Relaxed crystal structures

AgIF6 (Fm-3m), relaxed in HSE06:
{"group": "Fm-3m", "cell": {"a": 8.931}, "sites": [["Ag", "4a", 0, 0, 0], ["I", "4b", 0.5, 0.5, 0.5], ["F", "24e", 0.2781, 0, 0]]}

AgF (Fm-3m), relaxed in HSE06:
{"group": "Fm-3m", "cell": {"a": 5}, "sites": [["Ag", "4a", 0, 0, 0], ["F", "4b", 0.5, 0.5, 0.5]]}

Ag2SiF6 (Fm-3m), relaxed in HSE06:
{"group": "Fm-3m", "cell": {"a": 7.837}, "sites": [["Si", "4a", 0, 0, 0], ["Ag", "8c", 0.25, 0.25, 0.25], ["F", "24e", 0.2159, 0, 0]]}

Tl2AgGaF6 (Fm-3m), relaxed in HSE06:
{"group": "Fm-3m", "cell": {"a": 8.721}, "sites": [["Ga", "4a", 0, 0, 0], ["Ag", "4b", 0.5, 0.5, 0.5], ["Tl", "8c", 0.25, 0.25, 0.25], ["F", "24e", 0.2182, 0, 0]]}

TlAgF2 (Fm-3m), relaxed in HSE06:
{"group": "Fm-3m", "cell": {"a": 6.411}, "sites": [["Ag", "4a", 0, 0, 0], ["Tl", "4b", 0.5, 0.5, 0.5], ["F", "8c", 0.25, 0.25, 0.25]]}

Tl2AgAlF6 (Fm-3m), relaxed in HSE06:
{"group": "Fm-3m", "cell": {"a": 8.599}, "sites": [["Al", "4a", 0, 0, 0], ["Ag", "4b", 0.5, 0.5, 0.5], ["Tl", "8c", 0.25, 0.25, 0.25], ["F", "24e", 0.2117, 0, 0]]}
